Relaxed surfaces of CdAl4SeP4 (Cm)

Miller indices refer to the conventional cell with roughly a = 13.1 Å, b = 3.9 Å, c = 9.7 Å, beta = 119.5°. A slab's termination, or an adsorbate's site, needn't be the most stable one. Unless it was free, the lattice is the bulk crystal's, which may come from another functional.

A (001) slab (8 Al, 2 Cd, 8 P and 2 Se atoms), relaxed in r2SCAN+rVV10 with the first 8 atoms held:
20
Lattice="3.9026 0 0 -1.9513 6.5458 0 0 0 29.6626" pbc="T T F"
Al 0 5.965 11.913
P 0 3.67 12.534
Al 1.951 3.111 13.76
Se 1.951 0.686 13.985
Cd 1.951 6.455 15.677
P 1.951 3.96 15.934
Al 0 3.494 17.184
P 0 1.229 17.8
P 0 5.509 7.211
Cd 1.951 1.29 7.742
Al 1.951 5.305 8.541
P 1.951 3.086 9.38
Al -0.001 2.399 10.507
P 0 0.013 10.712
Al 1.951 0.572 18.911
P 0.001 4.748 19.247
Al 1.952 4.219 20.507
P 1.952 1.846 21.022
Al 0 0.808 21.746
Se 1.953 5.265 22.649

A (010) slab (24 Al, 6 Cd, 24 P and 6 Se atoms), relaxed in r2SCAN+rVV10:
60
Lattice="9.707 0 0 3.3533 11.4464 0 0 0 24.1364" pbc="T T F"
Se 5.449 4.337 6.882
P 2.74 0.09 6.959
P 8.837 2.606 7.004
P 2.526 6.83 7.041
P 9.001 9.099 7.075
Cd 0.318 0.44 7.376
Al 6.769 9.466 7.637
Al 6.691 2.431 7.682
Al 3.24 4.747 7.698
Al 10.008 7.104 7.699
Cd 6.554 5.801 8.936
Al 3.275 1.024 9.029
Al 3.267 7.851 9.037
Se 12.087 10.115 9.035
Al 9.616 3.387 9.074
P 5.602 8.104 9.133
Al 9.662 10.143 9.062
P 5.671 1.009 9.205
P 2.326 3.243 9.191
P 9.036 5.662 9.212
Se 5.504 4.342 11.033
P 2.492 6.755 11.032
P 5.927 11.414 11.038
Cd 0.066 0.074 11.109
P 8.798 2.397 11.088
Al 3.065 4.433 11.126
P 8.907 9.037 11.059
Al 6.494 9.129 11.105
Al 6.479 2.094 11.16
Al 9.791 6.803 11.151
Al 3.261 1.08 12.986
Al 9.671 3.406 13.031
Cd 6.597 5.797 13.028
Al 3.302 7.817 12.976
P 5.622 8.12 13.049
Al 9.595 10.156 13.011
P 5.669 1.032 13.105
P 2.377 3.314 13.077
P 9.104 5.691 13.098
Se 12.034 10.065 13.104
P 2.494 6.732 14.932
P 8.856 8.966 14.945
P 5.86 11.385 14.925
P 8.779 2.381 15.003
Al 6.443 2.128 15.1
Al 3.132 4.42 15.074
Se 5.557 4.392 15.101
Al 9.805 6.747 15.107
Al 6.439 9.11 15.062
Cd 0.024 0.078 15.2
Al 3.478 1.38 16.437
Al 9.77 10.47 16.439
Al 9.946 3.743 16.499
Al 3.514 8.154 16.455
Cd 6.848 6.164 16.761
P 5.703 1.107 17.096
P 2.47 3.376 17.061
P 5.66 8.329 17.132
P 9.27 5.813 17.177
Se 11.979 10.06 17.255

A (30-2) slab (24 Al, 6 Cd, 24 P and 6 Se atoms), relaxed in r2SCAN+rVV10 with the first 20 atoms held:
60
Lattice="3.9026 0 0 0 28.1689 0 0 0 24.5428" pbc="T T F"
P 1.951 18.209 11.134
Al 0 16.88 11.248
Al 0 22.702 11.227
Se 1.951 1.657 11.286
P 1.951 24.046 11.302
Cd 0 27.965 11.308
Al 0 5.586 11.374
P 1.951 6.898 11.436
Al 0 11.355 11.41
P 1.951 12.702 11.39
P 0 9.753 13.107
Al 1.951 8.423 13.22
Al 1.951 14.245 13.199
P 0 15.59 13.274
Cd 1.951 19.509 13.28
Se 0 21.37 13.258
Al 1.951 25.299 13.346
Al 1.951 2.899 13.382
P 0 4.246 13.362
P 0 26.61 13.408
P 1.951 6.96 6.917
Se 1.951 18.79 7.14
P 1.951 12.921 7.257
P 1.951 23.904 7.264
P 1.951 1.531 7.367
Al 0 5.944 7.644
Al 0 11.837 7.815
Cd 0 17.205 7.803
Al 0 0.408 7.925
Al 0 22.833 7.867
P 0 26.623 9.143
Al 1.951 2.969 9.202
Cd 1.951 8.075 9.196
Al 1.951 25.292 9.194
Se 0 10.028 9.341
Al 1.951 19.768 9.344
P 0 4.304 9.352
Al 1.951 14.039 9.359
P 0 15.359 9.445
P 0 21.12 9.462
P 1.951 1.282 15.107
Al 0 5.753 15.249
P 1.951 7.108 15.203
Se 1.951 12.803 15.188
P 1.951 23.947 15.32
Al 0 28.1 15.27
Cd 0 10.867 15.384
Al 0 16.821 15.376
P 1.951 18.143 15.4
Al 0 22.618 15.405
Al 1.951 20.059 16.671
Al 1.951 25.817 16.748
Cd 1.951 3.11 16.77
Al 1.951 14.537 16.802
Al 1.951 8.706 16.938
P 0 21.17 17.232
P 0 26.922 17.338
Se 0 4.693 17.417
P 0 15.587 17.41
P 0 9.74 17.648

A (20-1) slab (8 Al, 2 Cd, 8 P and 2 Se atoms), relaxed in r2SCAN+rVV10 with the first 8 atoms held:
20
Lattice="3.9026 0 0 1.9513 8.6832 0 0 0 26.1979" pbc="T T F"
Al 3.903 4.761 10.934
P 1.951 6.053 11.313
Cd 1.951 1.186 12.209
Se 3.903 3.003 12.61
Al 1.951 6.809 13.588
P 3.903 8.072 13.947
Al 3.903 3.736 14.933
P 1.951 5.052 15.22
P 1.951 6.862 7.296
Al 3.903 5.738 7.697
P 3.903 3.641 8.768
Al 1.951 2.4 8.982
Al 1.951 7.673 9.54
P 1.951 0.314 9.791
Al 1.951 0.419 16.122
P 3.903 1.77 16.188
Al 1.951 6.201 17.44
P 3.903 7.465 17.738
Cd 3.903 3.197 18.229
Se 1.951 4.546 19.227
